Relaxed structures: amorphous SiO2/HfO2 with an oxide layer of 50% Ga and 50% Pr

Each slab has the added oxide between SiO2 below and HfO2 above. Learned potentials melted, quenched and relaxed it. DFT then relaxed only its middle, for up to 12 steps.

A slab (Ga4Hf24O108Pr4Si24), relaxed in r2SCAN:
164
Lattice="10.5 0 0 0 10.5 0 0 0 29" pbc="T T F"
O 8.038 7.598 5.212
O 9.515 9.741 5.235
O 1.297 8.131 5.298
O 1.614 5.299 5.415
O 1.598 0.231 5.462
O 8.597 4.931 5.598
O 2.584 2.646 5.712
O 6.602 9.758 5.691
Si 8.099 9.102 5.842
Si 0.568 9.525 5.795
Si 1.216 6.733 6.139
O 4.185 0.449 6.173
O 0.085 3.268 6.21
Si 1.607 3.85 6.22
Si 8.619 6.443 6.176
Si 2.69 1.112 6.295
O 10.165 6.702 6.578
Si 9.147 3.828 6.674
O 7.977 2.748 6.84
Si 5.559 10.349 6.831
O 0.426 9.484 7.422
O 7.773 6.522 7.549
O 2.138 6.81 7.474
O 8.351 9.051 7.454
O 6.371 1.012 7.578
O 2.039 4.202 7.738
O 2.243 1.185 7.864
O 9.152 0.88 8.04
Si 7.746 1.691 8.035
O 5.19 9.317 8.063
O 9.245 4.48 8.182
Si 9.56 9.828 8.21
Si 2.451 5.575 8.486
O 4.418 2.961 8.716
Si 8.066 5.465 8.729
O 4.051 5.562 8.732
O 6.657 4.666 8.809
Si 3.189 1.882 9.06
Si 5.101 4.376 9.253
O 7.499 2.076 9.601
Si 4.833 9.764 9.61
O 3.905 0.581 9.674
O 1.579 5.752 9.817
O 9.718 9.483 9.769
O 8.577 6.099 10.075
O 2.252 2.608 10.158
O 6.228 10.301 10.295
O 4.181 8.586 10.469
Si 7.054 1.077 10.789
O 5.266 4.268 10.882
Si 9.238 9.514 11.303
Si 1.55 5.901 11.426
O 8.322 0.38 11.572
Si 8.92 6.574 11.56
O 8.457 8.136 11.604
Si 2.361 2.874 11.767
O 0.006 6.259 11.885
O 2.539 7.053 11.885
O 6.453 2.01 11.996
Si 3.616 8.306 12.021
O 1.879 4.422 12.051
O 3.898 2.581 12.232
Si 5.34 3.298 12.203
O 10.454 9.533 12.351
O 2.838 9.613 12.526
O 1.54 1.827 12.622
O 8.125 5.773 12.672
O 4.821 7.812 12.93
Ga 2.337 0.485 13.571
O 5.707 4.026 13.554
Ga 7.731 1.112 13.704
O 9.128 2.283 13.848
Si 10.109 9.581 13.949
Pr 6.217 6.399 13.999
O 8.531 9.935 14.087
Pr 9.637 4.763 14.226
O 0.5 0.38 14.461
O 0.06 8.342 14.825
O 6.512 1.132 14.994
O 1.229 5.71 14.995
O 3.233 0.478 15.121
Si 10.117 1.688 15.081
O 0.589 2.966 15.186
O 7.71 4.71 15.302
O 7.676 7.483 15.448
O 3.599 3.993 15.822
Ga 1.804 4.168 15.836
Pr 5.949 3.188 15.989
O 9.247 1.107 16.255
O 5.59 5.907 16.3
Hf 0.91 7.292 16.316
Pr 7.578 9.762 16.413
O 9.825 5.943 16.77
Ga 3.976 5.509 16.94
Hf 7.729 6.102 16.913
Hf 3.475 10.289 16.912
O 5.195 9.155 16.966
O 2.206 8.774 17.16
O 2.399 6.29 17.312
O 1.295 3.885 17.657
O 4.244 1.555 17.761
O 7.228 4.193 17.811
O 1.761 0.924 17.883
O 7.282 7.706 18.094
O 6.652 0.709 18.194
O 4.035 4.334 18.369
O 0.48 7.46 18.383
Hf 2.662 2.671 18.56
Hf 0.434 5.47 18.658
O 9.362 10.112 18.745
Hf 5.575 8.351 18.809
Hf 2.305 7.942 19.2
O 3.925 9.713 19.159
O 4.211 6.943 19.265
Hf 0.482 0.636 19.356
O 9.192 2.208 19.543
O 9.267 5.255 19.54
Hf 5.027 0.961 19.59
Hf 7.88 3.901 19.636
Hf 7.983 0.615 19.66
O 1.382 2.334 20.084
O 4.049 2.661 20.11
O 6.244 5.377 20.143
O 1.844 5.929 20.054
O 1.336 9.482 20.124
O 6.621 2.26 20.227
Hf 4.292 4.907 20.194
O 6.413 9.669 20.178
O 2.748 0.661 21.813
O 7.999 0.66 21.817
O 2.746 4.16 21.815
O 7.998 4.16 21.819
O 2.749 7.66 21.811
O 8 7.659 21.817
O 0.22 0.66 22.005
O 5.471 0.66 22.009
O 0.218 4.161 22.009
O 5.468 4.158 22.009
O 0.22 7.661 22.008
O 5.473 7.659 22.008
Hf 1.334 2.412 22.296
Hf 6.586 2.41 22.301
Hf 1.334 5.912 22.295
Hf 6.585 5.908 22.299
Hf 1.336 9.41 22.294
Hf 6.586 9.41 22.299
Hf 3.998 0.658 23.399
Hf 9.251 0.659 23.4
Hf 3.997 4.158 23.399
Hf 9.248 4.16 23.403
Hf 3.999 7.659 23.396
Hf 9.249 7.66 23.401
O 2.703 2.412 23.771
O 5.145 2.409 23.826
O 7.955 2.412 23.776
O 10.396 2.408 23.823
O 2.702 5.915 23.77
O 5.143 5.908 23.821
O 7.953 5.911 23.775
O 10.396 5.91 23.824
O 2.704 9.413 23.768
O 5.145 9.408 23.822
O 7.954 9.413 23.774
O 10.397 9.41 23.822

A slab (Ga4Hf24O108Pr4Si24), relaxed in r2SCAN:
164
Lattice="10.5 0 0 0 10.5 0 0 0 29" pbc="T T F"
O 3.55 8.438 5.213
O 6.117 7.909 5.274
O 8.722 7.001 5.446
O 0.806 8.001 5.407
O 2.307 5.9 5.654
Si 2.321 7.546 5.835
O 5.354 0.035 5.872
O 6.654 5.325 5.915
Si 4.986 8.916 5.9
Si 7.18 6.887 6.005
O 6.625 2.439 6.277
Si 10.06 7.42 6.311
O 7.717 10.283 6.741
Si 6.469 0.862 6.797
O 0.992 3.598 6.848
Si 6.401 3.985 6.858
Si 1.484 5.181 6.903
O 0.138 6.085 7.072
O 4.889 4.062 7.427
O 2.421 7.739 7.45
O 9.618 8.591 7.363
O 7.299 7.582 7.491
O 4.834 8.659 7.506
Si 8.091 9.01 7.728
O 7.447 4.266 8.057
O 2.571 5.163 8.129
Si 1.266 2.675 8.183
O 0.709 1.144 8.295
Si 3.432 8.661 8.3
O 2.777 10.134 8.293
O 6.251 1.048 8.422
O 2.889 2.609 8.374
Si 3.678 4.028 8.494
O 8.058 9.496 9.207
Si 1.57 0.119 9.252
O 0.634 3.518 9.427
Si 7.49 4.247 9.702
O 3.732 8.201 9.802
Si 6.238 1.478 9.986
O 4.064 4.335 9.981
O 0.488 9.648 10.011
O 7.239 2.728 10.168
O 4.698 1.856 10.314
O 8.953 4.717 10.28
O 2.407 0.628 10.528
O 6.415 5.155 10.497
Si 10.372 4.019 10.746
Ga 7.418 9.254 10.81
O 6.116 8.108 11.111
O 6.815 0.469 11.153
Si 4.936 4.935 11.198
Si 4.523 7.914 11.204
Si 3.495 1.495 11.348
O 4.272 6.364 11.556
Si 0.069 9.533 11.583
O 10.089 2.685 11.659
O 0.589 5.077 11.735
O 9.011 9.017 11.794
O 2.267 2.455 12.037
O 0.878 8.351 12.347
O 0.323 0.401 12.437
O 3.857 8.761 12.381
O 4.301 0.83 12.543
O 4.642 4.048 12.479
Si 0.738 1.966 12.565
Pr 9.555 6.602 12.59
O 7.788 5.408 13.325
Ga 2.413 8.424 13.374
Pr 7.365 0.768 13.574
Pr 2.653 4.349 13.647
O 0.76 2.491 14.075
O 6.622 2.877 14.074
Ga 3.81 0.737 14.263
O 2.445 6.863 14.31
Si 7.465 4.244 14.373
O 7.24 8.989 14.398
O 2.517 9.937 14.554
O 3.661 2.45 14.756
O 10.036 6.651 14.83
O 5.437 0.214 15.048
O 8.858 3.771 15.024
O 8.939 0.915 15.346
O 5.04 7.944 15.426
Si 6.01 9.242 15.439
O 3.961 4.958 15.549
O 6.562 4.982 15.541
Hf 5.196 3.298 15.848
Hf 10.267 2.837 15.927
O 0.811 4.558 15.878
Hf 3.551 6.758 16.022
Pr 7.697 6.929 15.979
O 0.065 9.16 15.956
Si 0.296 6.077 16.141
Ga 1.738 9.967 16.244
Si 9.754 10.494 16.388
O 0.607 0.977 16.632
O 1.605 6.75 16.921
O 6.736 9.15 16.886
O 6.771 2.702 17.027
O 9.567 6.224 17.227
O 4.183 2.783 17.41
O 2.986 9.537 17.435
O 9.376 2.989 17.842
O 9.008 10.16 17.812
O 3.974 6.535 18.014
O 7.144 6.512 18.334
O 1.739 3.155 18.477
O 5.464 0.508 18.659
Hf 7.316 3.007 18.805
Hf 6.981 9.829 18.779
Hf 1.945 6.553 19.035
Hf 3.603 3.064 19.175
Hf 9.146 6.445 19.223
O 0.328 7.916 19.197
Hf 3.911 9.894 19.194
O 5.643 4.238 19.265
Hf 0.093 3.096 19.418
O 0.367 5.28 19.382
Hf 5.41 6.318 19.354
O 5.556 8.486 19.415
Hf 10.129 9.79 19.504
O 0.316 1.082 19.648
O 7.829 1.202 19.726
O 3.116 1.171 19.83
O 8.338 4.607 19.79
O 8.363 8.457 19.788
O 3.031 4.965 19.851
O 2.854 8.186 19.858
O 4.248 2.997 21.426
O 9.497 2.994 21.425
O 4.249 6.486 21.425
O 9.497 6.491 21.424
O 4.251 9.987 21.42
O 9.503 9.989 21.424
O 1.718 2.99 21.615
O 6.968 2.991 21.619
O 1.719 6.489 21.616
O 6.97 6.489 21.621
O 1.723 9.99 21.623
O 6.974 9.988 21.613
Hf 2.835 1.241 21.905
Hf 8.086 1.241 21.901
Hf 2.838 4.74 21.907
Hf 8.087 4.74 21.907
Hf 2.838 8.238 21.903
Hf 8.09 8.239 21.906
Hf 0.249 2.99 23.009
Hf 5.5 2.99 23.011
Hf 0.251 6.489 23.01
Hf 5.5 6.488 23.012
Hf 0.25 9.989 23.012
Hf 5.503 9.987 23.004
O 1.394 1.241 23.434
O 4.203 1.242 23.376
O 6.645 1.237 23.426
O 9.451 1.243 23.377
O 1.398 4.737 23.433
O 4.205 4.747 23.385
O 6.649 4.736 23.436
O 9.455 4.747 23.382
O 1.4 8.237 23.432
O 4.207 8.24 23.375
O 6.65 8.241 23.433
O 9.457 8.242 23.382

A slab (Ga4Hf24O108Pr4Si24), relaxed in r2SCAN:
164
Lattice="10.5 0 0 0 10.5 0 0 0 29" pbc="T T F"
O 10.174 3.996 5.233
O 0.719 6.55 5.301
O 10.313 9.225 5.393
O 7.575 3.194 5.535
O 9.475 1.37 5.624
O 2.319 4.42 5.611
O 6.128 1.006 5.71
Si 9.132 2.937 5.941
O 4.923 3.544 5.885
Si 0.816 5 5.865
Si 0.765 8.012 6.004
O 2.261 8.677 6.064
Si 6.217 2.586 6.212
O 4.152 6.164 6.153
Si 10.264 0.127 6.277
O 5.412 8.695 6.287
Si 3.755 4.588 6.384
O 3.888 0.28 6.464
O 1.303 0.606 6.494
Si 5.433 10.312 6.605
Si 2.505 10.096 6.866
Si 4.936 7.294 7.03
O 9.269 3.171 7.545
O 0.504 5.069 7.463
O 6.242 6.45 7.477
O 0.287 7.834 7.548
O 9.679 10.195 7.74
O 6.409 2.52 7.837
O 3.454 4.271 7.948
O 8.171 8.088 7.898
O 6.099 10.469 8.088
Si 9.75 4.507 8.33
O 4.032 7.667 8.334
Si 9.619 8.668 8.298
O 8.523 5.543 8.456
Si 7.463 6.754 8.47
O 2.544 9.824 8.459
Si 6.594 1.3 8.898
Si 3.404 8.766 9.334
O 8.122 0.96 9.507
Si 2.783 4.326 9.485
O 1.917 5.709 9.774
O 9.792 8.251 9.814
O 1.742 3.135 9.914
O 9.951 4.238 9.872
O 7.072 7.19 9.964
O 5.771 1.588 10.245
O 2.3 8.145 10.297
O 4.569 9.397 10.268
O 3.887 4.248 10.701
Si 8.961 0.854 10.918
Si 0.384 3.359 10.851
O 10.14 1.918 10.986
Si 1.831 6.793 10.994
O 4.929 6.506 11.105
Si 6.475 6.903 11.429
Si 9.777 8.386 11.394
O 9.763 10.024 11.52
Si 6.168 1.452 11.817
O 0.521 7.368 11.826
Si 4.072 5.378 11.86
Si 4.779 9.302 11.882
O 7.744 0.936 12.024
O 0.36 4.145 12.234
O 7.184 5.715 12.194
O 2.656 6.115 12.209
O 6.126 8.355 12.237
O 8.684 7.837 12.392
O 5.319 0.233 12.461
O 5.961 2.84 12.493
O 3.445 8.907 12.605
Pr 9.198 5.486 13.218
O 4.623 5.09 13.361
Ga 5.886 3.845 13.943
Pr 7.739 9.497 13.989
Pr 1.836 9.437 14.056
O 1.884 1.109 14.539
O 7.458 4.472 14.553
O 9.976 9.396 14.755
O 7.064 0.814 14.985
O 1.051 7.133 15.204
O 4.846 3.1 15.325
O 2.379 4.346 15.278
O 3.728 8.526 15.289
Pr 3.957 6.182 15.438
O 8.386 7.201 15.385
O 9.829 4.534 15.632
Hf 2.716 2.37 15.713
Ga 0.931 5.354 15.715
O 4.202 0.631 15.845
Ga 5.85 1.597 15.975
Ga 7.691 5.553 16.008
Hf 10.029 8.166 16.215
Si 4.28 9.592 16.351
O 5.919 5.494 16.679
O 5.725 9.297 16.992
O 1.087 2.144 17.18
O 0.854 9.341 17.363
O 8.87 9.52 17.386
O 6.235 2.384 17.608
O 3.58 2.569 17.6
O 0.809 5.612 17.561
O 3.536 5.595 17.649
O 8.977 2.204 17.695
O 8.518 5.474 17.663
O 3.401 9.436 17.714
Hf 10.347 0.588 17.848
Hf 10.045 3.992 17.875
Hf 4.969 4.069 17.945
Hf 5.089 9.362 19
Hf 7.563 2.207 19.147
Hf 2.191 5.628 19.133
O 6.546 7.807 19.107
Hf 2.44 2.21 19.192
Hf 2.078 9.101 19.224
Hf 8.096 9.213 19.195
O 6.633 0.206 19.276
O 1.21 0.54 19.325
O 1.145 3.814 19.261
O 6.427 4.225 19.319
Hf 7.519 5.978 19.304
O 1.281 7.378 19.427
O 9.13 0.515 19.617
O 8.958 3.967 19.64
O 3.835 0.443 19.714
O 3.729 3.99 19.684
O 8.988 7.449 19.696
O 3.852 7.871 19.698
O 2.597 2.281 21.314
O 7.848 2.283 21.319
O 2.588 5.767 21.317
O 7.838 5.767 21.319
O 2.595 9.271 21.316
O 7.847 9.27 21.317
O 5.122 2.276 21.512
O 10.371 2.272 21.509
O 5.114 5.775 21.518
O 10.365 5.769 21.513
O 5.117 9.272 21.513
O 10.371 9.267 21.506
Hf 4.007 0.525 21.801
Hf 9.258 0.519 21.799
Hf 4.001 4.023 21.804
Hf 9.248 4.019 21.805
Hf 4.001 7.522 21.804
Hf 9.253 7.518 21.802
Hf 1.338 2.272 22.897
Hf 6.59 2.275 22.901
Hf 1.333 5.767 22.901
Hf 6.585 5.772 22.905
Hf 1.337 9.267 22.897
Hf 6.588 9.272 22.899
O 0.19 0.517 23.324
O 2.629 0.524 23.265
O 5.441 0.523 23.327
O 7.881 0.524 23.266
O 0.183 4.019 23.331
O 2.625 4.021 23.275
O 5.434 4.023 23.333
O 7.875 4.023 23.28
O 0.186 7.52 23.329
O 2.626 7.52 23.272
O 5.436 7.527 23.334
O 7.878 7.52 23.27

A slab (Ga4Hf24O108Pr4Si24), relaxed in r2SCAN:
164
Lattice="10.5 0 0 0 10.5 0 0 0 29" pbc="T T F"
O 3.506 0.895 5.216
O 6.03 0.002 5.343
O 8.492 1.073 5.444
O 0.724 1.404 5.366
O 3.828 8.836 5.655
Si 4.524 10.298 5.879
Si 2.151 1.126 6.099
Si 9.848 1.529 6.223
O 1.508 7.546 6.216
Si 7.138 0.727 6.289
O 4.62 3.964 6.328
O 7.426 4.479 6.272
O 1.972 4.996 6.425
O 9.909 5.659 6.506
O 9.697 3.078 6.63
Si 2.565 8.672 6.699
O 1.912 10.171 6.82
O 6.497 2.115 6.859
Si 6.124 3.7 6.931
Si 0.924 6.165 6.89
O 2.488 2.455 6.995
Si 3.104 3.962 6.995
Si 8.919 4.444 6.978
O 4.598 0.019 7.517
O 9.974 0.565 7.536
O 7.571 10.186 7.472
O 3.237 8.404 8.173
Si 8.942 10.105 8.354
O 6.092 4.233 8.474
O 3.309 4.565 8.46
O 0.801 6.593 8.459
O 8.658 4.427 8.596
O 9.435 8.549 8.589
Si 4.135 9.627 8.802
O 4.464 2.463 9.323
Si 4.649 4.059 9.29
Si 10.361 7.497 9.44
O 5.34 8.752 9.538
O 8.586 0.384 9.743
O 3.561 0.107 9.924
Si 9.003 4.848 10.09
O 9.404 6.421 10.178
Si 4.487 1.349 10.469
O 0.728 8.319 10.523
O 6.022 0.884 10.626
O 10.158 3.838 10.603
O 4.597 4.657 10.793
Si 7.524 0.337 10.964
Si 6.022 8.385 10.953
O 7.778 4.667 11.128
O 2.008 4.547 11.236
O 6.362 6.831 11.224
O 7.357 9.232 11.231
O 0.869 0.318 11.467
O 3.726 1.89 11.775
Si 3.409 5.087 11.828
O 3.362 6.707 11.78
Si 0.601 4.089 11.878
Si 0.877 9.25 11.857
Si 7.102 5.713 12.147
O 8.02 1.152 12.238
Ga 2.039 1.411 12.239
O 5.014 8.768 12.193
O 2.444 9.124 12.437
Si 3.613 8.042 12.619
O 0.851 2.789 12.816
O 10.444 5.202 12.835
O 8.225 6.585 13.068
O 10.439 8.823 13.056
O 6.251 4.993 13.28
O 3.463 4.636 13.388
Si 7.905 1.071 13.882
Si 9.405 5.806 13.906
O 2.575 1.447 14.071
O 3.797 7.81 14.19
O 7.489 10.07 14.303
O 9.469 1.137 14.395
Ga 3.407 3.083 14.419
O 7.11 2.328 14.477
Pr 6.442 7.991 14.675
O 8.63 4.67 14.849
Hf 0.558 2.113 15.004
O 10.239 6.527 15.074
Hf 6.468 4.175 15.185
Pr 9.932 9.237 15.221
Pr 3.088 9.938 15.341
O 4.787 3.207 15.533
O 2.025 3.651 15.557
O 5.496 5.981 15.635
Pr 3.194 6.023 15.69
O 1.032 0.498 15.955
O 5.079 9.086 16.129
O 8.172 8.14 16.25
O 1.76 8.214 16.197
Ga 9.785 5.044 16.367
O 10.329 3.125 16.605
O 6.484 4.112 17.479
O 0.757 5.344 17.507
Hf 1.625 3.406 17.735
O 3.374 4.71 17.707
O 8.694 5.748 17.673
O 3.351 2.258 17.795
O 3.24 9.975 17.788
O 10.229 9.319 17.948
O 6.867 9.91 17.965
Ga 4.859 3.4 18.054
Hf 5.102 8.783 18.057
O 3.573 7.383 18.201
Hf 8.264 8.368 18.222
Hf 1.702 8.546 18.174
O 6.425 7.303 18.516
O 8.675 1.644 18.956
O 1.259 1.759 18.974
Hf 7.083 5.411 19.02
O 5.284 1.889 19.211
Hf 10.224 0.473 19.317
Hf 3.291 0.832 19.275
Hf 10.181 5.736 19.311
Hf 6.971 0.78 19.395
Hf 3.128 5.797 19.373
O 1.374 7.029 19.448
O 1.598 4.408 19.724
O 5.052 4.739 19.688
O 8.801 7.102 19.681
O 1.64 9.868 19.796
O 4.94 9.864 19.792
O 8.649 4.41 19.854
O 8.53 9.768 19.867
O 3.329 0.442 21.442
O 6.832 0.443 21.444
O 10.334 0.444 21.438
O 3.32 5.694 21.434
O 6.825 5.692 21.43
O 10.335 5.693 21.434
O 3.332 3.166 21.635
O 6.836 3.167 21.632
O 10.334 3.166 21.637
O 3.328 8.417 21.635
O 6.829 8.417 21.627
O 10.328 8.418 21.63
Hf 1.582 4.284 21.922
Hf 5.082 4.283 21.916
Hf 8.585 4.281 21.919
Hf 1.578 9.534 21.923
Hf 5.079 9.534 21.926
Hf 8.58 9.534 21.922
Hf 3.333 1.697 23.026
Hf 6.835 1.7 23.026
Hf 10.334 1.695 23.026
Hf 3.325 6.945 23.02
Hf 6.827 6.947 23.015
Hf 10.328 6.948 23.019
O 1.581 0.403 23.398
O 5.082 0.404 23.399
O 8.587 0.404 23.396
O 5.086 2.846 23.445
O 1.579 5.654 23.396
O 5.075 5.654 23.385
O 8.579 5.656 23.386
O 1.574 8.097 23.449
O 5.08 8.094 23.448
O 8.575 8.096 23.446
O 1.585 2.846 23.453
O 8.583 2.847 23.452

A slab (Ga4Hf24O108Pr4Si24), relaxed in r2SCAN:
164
Lattice="10.5 0 0 0 10.5 0 0 0 29" pbc="T T F"
O 4.682 3.587 5.275
O 3.889 1.062 5.359
O 7.399 4.626 5.387
O 5.248 6.187 5.353
O 4.439 8.883 5.449
O 2.062 2.992 5.712
O 0.279 1.008 5.792
Si 5.783 4.693 5.77
Si 3.622 2.554 5.998
O 9.86 3.636 5.963
O 8.658 9.953 6.048
O 9.553 6.292 6.121
Si 5.192 7.603 6.147
Si 4.602 10.347 6.156
O 6.201 0.14 6.324
Si 0.587 2.57 6.284
Si 8.778 4.847 6.287
O 6.732 8.081 6.424
O 0.325 8.695 6.559
Si 10.162 10.208 6.589
Si 7.301 9.563 6.827
Si 10.303 7.266 7.213
O 5.727 4.439 7.363
O 4.367 7.405 7.518
O 3.867 2.398 7.618
O 4.069 10.345 7.702
O 8.222 4.952 7.834
O 1.017 6.368 7.829
O 0.714 2.523 7.899
O 10.142 0.188 8.143
O 7.586 9.566 8.429
Si 6.739 4.906 8.52
O 9.318 7.638 8.457
Si 4.22 1.172 8.644
Si 10.347 1.604 8.91
Si 4.479 6.776 8.991
O 8.932 2.322 9.143
O 5.912 6.09 9.202
O 3.172 5.83 9.255
Si 1.557 6.104 9.326
O 5.638 1.271 9.399
Si 8.467 8.632 9.434
O 3.058 1.202 9.715
O 7.045 3.955 9.825
O 0.482 4.998 9.881
O 4.557 8.037 10.03
O 0.556 1.265 10.298
O 7.266 7.934 10.309
Si 8.173 2.944 10.418
O 1.418 7.318 10.409
O 9.367 9.332 10.589
Si 5.853 8.396 10.921
Si 5.984 1.073 10.982
Si 2.049 1.409 10.962
O 7.442 1.742 11.206
Si 10.041 5.133 11.203
O 8.848 6.2 11.312
O 5.931 9.951 11.308
O 9.297 3.682 11.407
O 2.061 2.844 11.67
O 2.432 0.211 11.993
O 4.918 1.652 12.009
Si 1.365 7.198 12.03
Si 9.571 9.296 12.219
O 0.671 5.672 12.341
O 5.702 7.394 12.267
Ga 7.801 6.897 12.613
O 2.871 7.212 12.631
O 0.375 8.35 12.571
O 9.706 0.262 12.873
O 8.253 8.644 12.941
Hf 3.953 0.476 13.287
Si 4.323 7.504 13.341
Pr 1.231 3.368 13.674
O 4.445 9.039 13.788
O 7.827 1.695 14.155
Si 9.203 0.893 14.313
O 2.727 1.664 14.305
O 7.705 6.416 14.338
O 4.58 6.392 14.454
O 5.21 1.228 14.802
O 10.424 1.803 14.88
Ga 6.624 2.394 15.352
O 10.474 4.883 15.37
O 9.06 10.185 15.434
O 2.659 4.062 15.46
Ga 8.749 5.519 15.583
Pr 7.323 8.646 15.574
Hf 3.731 2.195 15.913
O 5.165 3.647 15.881
O 7.838 3.955 15.905
O 2.269 9.903 16.037
Hf 4.369 5.522 16.236
O 8.658 7.059 16.72
O 4.914 7.901 16.769
Pr 0.437 0.406 16.902
Hf 1.091 4.283 16.906
O 6.974 1.767 17.171
O 2.066 2.33 17.222
O 2.536 5.809 17.203
O 4.519 0.778 17.33
Ga 8.272 3.041 17.413
Hf 3.606 9.431 17.355
O 10.072 2.755 17.665
O 5.735 5.705 17.699
O 7.104 9.226 17.874
O 10.166 5.361 18.113
O 10.408 8.987 18.54
Hf 9.458 7.146 18.585
Hf 5.91 7.585 18.646
O 2.651 8.009 18.566
O 2.237 0.086 18.68
Hf 6.146 0.407 18.745
O 3.723 4.02 18.785
O 8.126 3.969 19.012
O 4.916 9.284 19.139
Hf 2.616 2.278 19.173
O 1.405 4.129 19.177
Hf 2.639 5.883 19.203
Pr 5.883 3.871 19.484
Hf 10.003 3.606 19.601
O 7.747 6.98 19.627
Hf 1.538 9.067 19.707
O 7.472 1.455 19.802
O 4.481 1.669 19.822
O 4.431 6.553 19.845
O 0.7 1.854 19.884
O 0.829 6.897 19.867
O 2.556 0.018 21.435
O 6.057 0.017 21.44
O 9.551 0.019 21.436
O 2.546 5.268 21.439
O 6.045 5.267 21.438
O 9.54 5.269 21.441
O 2.548 2.547 21.629
O 6.05 2.546 21.636
O 9.549 2.55 21.632
O 2.55 7.796 21.633
O 6.052 7.797 21.635
O 9.551 7.797 21.634
Hf 0.798 1.434 21.915
Hf 4.299 1.433 21.919
Hf 7.8 1.433 21.922
Hf 0.798 6.683 21.922
Hf 4.299 6.683 21.92
Hf 7.799 6.682 21.923
Hf 2.546 4.019 23.022
Hf 6.046 4.021 23.024
Hf 9.546 4.019 23.026
Hf 2.553 9.271 23.021
Hf 6.054 9.27 23.025
Hf 9.553 9.27 23.023
O 0.802 0.066 23.388
O 4.304 0.069 23.396
O 7.805 0.066 23.398
O 0.798 2.872 23.446
O 4.294 2.875 23.445
O 7.798 2.872 23.45
O 0.791 5.315 23.395
O 4.295 5.318 23.396
O 7.789 5.315 23.399
O 0.803 8.124 23.449
O 4.301 8.127 23.445
O 7.803 8.123 23.45

A slab (Ga4Hf24O108Pr4Si24), relaxed in r2SCAN:
164
Lattice="10.5 0 0 0 10.5 0 0 0 29" pbc="T T F"
O 6.951 3.549 5.226
O 6.337 0.711 5.296
O 4.456 2.57 5.597
O 8.089 6.135 5.552
O 9.718 8.455 5.609
Si 6.037 2.273 5.738
O 7.079 8.586 5.778
O 1.895 8.942 5.76
O 0.237 0.528 5.903
Si 8.378 7.651 6.144
O 2.039 2.406 6.233
Si 7.242 4.876 6.199
Si 0.393 9.435 6.202
Si 6.135 9.835 6.218
O 3.613 6.975 6.288
O 4.548 9.423 6.268
O 5.799 5.492 6.592
Si 3.227 8.515 6.615
O 9.952 2.892 6.724
Si 0.662 1.818 6.809
Si 3.451 2.865 6.852
O 3.433 4.455 7.135
Si 4.321 5.8 7.158
O 6.229 2.314 7.335
O 8.01 4.345 7.543
O 8.595 7.397 7.731
O 6.647 10.227 7.715
O 0.296 9.447 7.815
Si 8.977 3.139 8.007
O 2.76 8.645 8.189
Si 6.831 1.205 8.336
O 3.767 2.085 8.27
O 0.946 1.65 8.42
O 8.358 1.677 8.438
O 4.397 6.359 8.655
Si 1.286 8.733 8.877
O 0.512 7.299 9.053
Si 9.347 7.338 9.154
O 9.775 3.734 9.267
O 5.914 1.459 9.717
Si 4.444 2.226 9.699
Si 1.634 1.952 9.887
O 8.776 6.046 9.905
O 4.701 3.807 9.969
Si 4.415 5.431 10.049
O 8.87 8.65 10.017
O 1.743 3.54 10.087
O 1.56 9.411 10.313
O 3.176 1.517 10.434
Si 9.373 4.676 10.54
O 6.172 8.564 10.748
O 3.002 5.615 10.848
O 5.726 5.916 10.847
O 0.691 1.231 10.99
Si 7.744 8.839 11.175
Si 1.771 4.62 11.275
O 0.275 5.301 11.259
O 8.409 3.861 11.475
Si 1.259 10.338 11.625
Si 6.141 7.205 11.709
O 7.921 10.216 11.983
O 7.732 7.446 12.127
O 0.14 9.591 12.501
O 2.484 0.205 12.603
Pr 7.033 2.446 12.67
O 1.912 4.053 12.775
O 5.18 7.172 12.973
O 2.569 7.793 13.142
O 4.843 1.574 13.191
Pr 0.424 7.207 13.403
Ga 9.119 10.187 13.416
Si 3.743 0.491 13.564
O 4.563 9.545 13.709
Si 4.009 7.947 13.775
O 8.586 1.325 14.086
O 7.184 4.165 14.093
O 10.324 4.894 14.245
Si 1.377 4.244 14.341
O 9.186 8.622 14.388
O 2.322 5.292 15.045
O 3.163 0.595 15.148
O 1.185 2.834 15.076
Hf 8.572 4.638 15.259
O 4.232 7.679 15.358
O 0.047 0.192 15.568
O 0.8 7.516 15.639
Ga 1.531 1.241 15.769
Ga 8.792 1.26 15.961
Pr 5.289 9.682 16.065
Hf 10.019 8.82 16.194
O 8.327 6.322 16.259
O 7.669 10.245 16.264
O 8.451 3.07 16.494
Pr 2.721 6.573 16.935
O 1.44 1.468 17.718
O 4.028 4.575 17.705
O 3.846 8.88 17.719
O 9.325 0.979 17.794
O 1.33 4.731 17.932
O 6.435 8.474 17.928
O 1.072 8.892 17.866
O 3.904 1.385 17.963
O 9.002 8.477 17.956
O 6.712 1.494 18.138
O 6.83 4.868 18.09
Hf 7.672 6.744 18.109
Hf 2.724 3.205 18.311
Ga 7.673 3.161 18.345
Hf 7.816 10.198 18.416
Hf 2.628 10.277 18.456
O 9.328 3.271 19.243
O 9.293 6.391 19.207
O 4.062 6.672 19.284
Hf 10.408 1.431 19.424
Hf 5.179 4.942 19.409
Hf 0.154 4.93 19.507
Hf 5.046 8.378 19.506
Hf 10.469 8.392 19.5
Hf 5.22 1.472 19.563
O 4.005 3.212 19.84
O 1.31 3.075 19.934
O 6.523 6.751 19.928
O 3.972 10.177 19.918
O 9.265 10.174 19.868
O 6.528 3.182 19.984
O 1.174 6.751 19.975
O 6.482 10.176 19.968
O 1.273 10.273 19.974
O 0.105 1.444 21.62
O 5.354 1.445 21.626
O 0.105 4.945 21.621
O 5.354 4.944 21.627
O 0.106 8.444 21.622
O 5.355 8.444 21.626
O 2.632 1.439 21.822
O 7.88 1.44 21.822
O 2.632 4.94 21.82
O 7.881 4.94 21.821
O 2.634 8.44 21.818
O 7.883 8.439 21.822
Hf 1.52 3.189 22.105
Hf 6.769 3.19 22.11
Hf 1.52 6.689 22.104
Hf 6.769 6.689 22.11
Hf 1.52 10.189 22.105
Hf 6.769 10.188 22.111
Hf 4.105 1.438 23.211
Hf 9.357 1.439 23.206
Hf 4.104 4.939 23.21
Hf 9.356 4.939 23.207
Hf 4.105 8.438 23.209
Hf 9.357 8.438 23.208
O 0.152 3.191 23.577
O 2.96 3.19 23.633
O 5.401 3.191 23.584
O 8.212 3.19 23.633
O 0.153 6.692 23.579
O 2.959 6.689 23.632
O 5.4 6.692 23.584
O 8.211 6.689 23.635
O 0.152 10.193 23.578
O 2.96 10.189 23.633
O 5.401 10.191 23.583
O 8.212 10.189 23.634
